Relaxed point defects in KDyZnSe3 (Cmcm)

Each is one defect in a periodic cell, named by the atoms that it adds and removes. Nearby atoms may have rearranged, and its site needn't be the most stable one. Unless it was free, the lattice is the bulk crystal's, which may come from another functional.

One K vacancy (Dy16K15Se48Zn16, charge -1), relaxed in r2SCAN+rVV10:
95
Lattice="8.1803 0 -10.8369 -8.1803 0 -10.8369 0 14.4197 0" pbc="T T T"
Dy 0.005 0.024 -21.664
Se 0 9.087 -21.004
Zn -2.003 0.631 -18.964
Zn 2.019 0.636 -18.964
Se -2.018 6.255 -18.964
Se 2.017 6.251 -18.964
Zn 0 7.771 -18.964
K -2.038 10.881 -18.964
Se 0.008 13.492 -18.964
Se -2.05 1.859 -16.894
Se 2.061 1.861 -16.891
Se 0.003 9.088 -16.924
Dy 0.005 0.023 -16.264
Dy -2.032 7.192 -16.264
Dy 2.035 7.191 -16.264
Dy -4.076 14.417 -16.26
Dy 4.084 14.416 -16.259
Se -4.096 5.333 -15.577
Se 0 5.331 -15.558
Se 4.096 5.332 -15.577
Se -2.035 12.538 -15.576
Se 2.04 12.537 -15.575
K -2.04 3.535 -13.559
K 2.045 3.534 -13.56
Se -4.086 0.939 -13.545
Se 0.004 0.939 -13.537
Se 4.094 0.938 -13.546
K -6.136 3.534 -13.533
K 6.14 3.535 -13.534
Zn 0.002 6.645 -13.54
Zn -4.088 6.65 -13.545
Zn 4.092 6.65 -13.546
Se -6.13 8.154 -13.549
Se -2.046 8.154 -13.542
Se 2.05 8.154 -13.542
K 0.002 10.748 -13.549
K -4.088 10.754 -13.547
K 4.092 10.754 -13.546
Zn -6.132 13.856 -13.545
Zn -2.043 13.856 -13.547
Zn 2.048 13.856 -13.546
Se -4.081 5.332 -11.515
Se 0.004 5.339 -11.498
Se 4.088 5.333 -11.514
Se -6.138 12.538 -11.516
Se -2.037 12.543 -11.512
Se 2.046 12.542 -11.512
Se 6.149 12.537 -11.515
Dy -6.145 7.19 -10.827
Dy -2.046 7.209 -10.835
Dy 2.05 7.21 -10.834
Dy 6.148 7.192 -10.828
Dy -4.097 14.416 -10.833
Dy 0.004 14.418 -10.835
Dy 4.105 14.417 -10.831
Se -6.122 1.861 -10.2
Se -2.042 1.868 -10.162
Se 2.044 1.869 -10.163
Se 6.129 1.86 -10.197
Se -4.095 9.074 -10.163
Se 0 9.082 -10.159
Se 4.095 9.077 -10.164
Zn -2.051 0.561 -8.127
Zn 2.057 0.562 -8.128
K -4.19 3.657 -8.126
K 0.004 3.669 -8.127
K 4.199 3.657 -8.127
Se -2.056 6.262 -8.127
Se 2.059 6.264 -8.127
Zn -4.134 7.749 -8.127
Zn 0.001 7.763 -8.127
Zn 4.136 7.757 -8.127
K -6.135 10.878 -8.127
K -2.054 10.876 -8.127
K 2.058 10.879 -8.127
Se -4.103 13.486 -8.128
Se 0.004 13.477 -8.127
Se 4.111 13.488 -8.127
Se -2.039 1.868 -6.093
Se 2.048 1.869 -6.092
Se -4.092 9.074 -6.092
Se 0.002 9.081 -6.096
Se 4.098 9.077 -6.091
Dy -2.046 7.209 -5.42
Dy 2.05 7.21 -5.42
Dy 0.004 14.418 -5.42
Se 0.002 5.339 -4.756
Se -2.039 12.543 -4.743
Se 2.045 12.543 -4.742
Se 0.003 0.939 -2.717
Zn 0.002 6.645 -2.714
Se -2.046 8.154 -2.713
K 0.002 10.748 -2.707
Zn -2.043 13.855 -2.708
Se 0.002 5.331 -0.697

One Zn vacancy (Dy16K16Se48Zn15, charge -2), relaxed in r2SCAN+rVV10:
95
Lattice="8.1803 0 -10.8369 -8.1803 0 -10.8369 0 14.4197 0" pbc="T T T"
Dy -0.002 14.417 -21.669
Se -0.003 9.153 -21.173
Zn -2.04 0.528 -18.964
Zn 2.036 0.528 -18.964
K -0.004 3.804 -18.964
K -1.95 10.694 -18.963
K 1.946 10.689 -18.964
Se -0.002 13.437 -18.964
Se -2.048 1.86 -16.941
Se 2.045 1.86 -16.942
Se -0.001 9.153 -16.756
Dy -1.972 7.272 -16.358
Dy 1.966 7.269 -16.359
Dy -0.002 14.417 -16.259
Se -4.073 5.35 -15.595
Se -0.004 5.323 -15.596
Se 4.068 5.348 -15.596
Se -2.054 12.554 -15.581
Se 2.048 12.554 -15.58
K -0.002 10.675 -13.679
K -2.057 3.6 -13.558
K 2.054 3.599 -13.56
Zn -0.001 6.648 -13.569
Se -4.091 0.953 -13.545
Se -0.001 0.955 -13.544
Se 4.089 0.953 -13.546
K -6.126 3.599 -13.533
K 6.123 3.6 -13.534
Zn -4.091 6.638 -13.545
Zn 4.089 6.638 -13.546
Se -6.128 8.127 -13.545
Se -2.056 8.127 -13.546
Se 2.052 8.127 -13.547
Se 6.124 8.127 -13.546
K -4.092 10.705 -13.546
K 4.088 10.705 -13.546
Zn -6.136 13.86 -13.541
Zn -2.046 13.86 -13.55
Zn 2.044 13.86 -13.549
Zn 6.135 13.859 -13.541
Se -4.112 5.349 -11.496
Se 0 5.331 -11.519
Se 4.108 5.35 -11.496
Se -2.046 12.538 -11.525
Se 2.044 12.538 -11.525
Se -6.13 12.554 -11.51
Se 6.128 12.554 -11.51
Dy -2.062 7.202 -10.852
Dy 2.059 7.203 -10.852
Dy -4.092 14.412 -10.834
Dy -0.002 14.399 -10.842
Dy 4.088 14.413 -10.834
Dy -6.214 7.27 -10.733
Dy 6.209 7.272 -10.733
Se -4.069 9.089 -10.154
Se -0.003 9.079 -10.172
Se 4.063 9.093 -10.157
Se -2.043 1.848 -10.148
Se 2.037 1.849 -10.148
Se -6.137 1.86 -10.149
Se 6.131 1.86 -10.15
Zn -2.058 0.512 -8.127
Zn 2.053 0.513 -8.127
K -4.083 3.706 -8.127
K -0.001 3.68 -8.127
K 4.081 3.708 -8.127
Se -6.055 6.267 -8.128
Se -2.012 6.264 -8.127
Se 2.01 6.269 -8.128
Se 6.049 6.273 -8.127
Zn -4.086 7.723 -8.128
Zn 4.082 7.734 -8.127
Zn -0.002 7.773 -8.127
K -2.05 10.827 -8.127
K 2.045 10.83 -8.127
Se -4.109 13.431 -8.127
Se -0.002 13.442 -8.127
Se 4.104 13.433 -8.127
Se -2.041 1.848 -6.106
Se 2.039 1.85 -6.106
Se -4.067 9.088 -6.1
Se -0.002 9.078 -6.082
Se 4.064 9.093 -6.097
Dy -2.062 7.201 -5.402
Dy 2.059 7.204 -5.402
Dy -4.092 14.412 -5.42
Dy -0.002 14.399 -5.412
Dy 4.088 14.413 -5.42
Se -0.001 5.331 -4.736
Se -2.048 12.538 -4.729
Se 2.042 12.538 -4.729
Se -0.001 0.955 -2.709
Zn -0.001 6.648 -2.686
K -0.002 10.675 -2.576
Se -0.002 5.323 -0.659
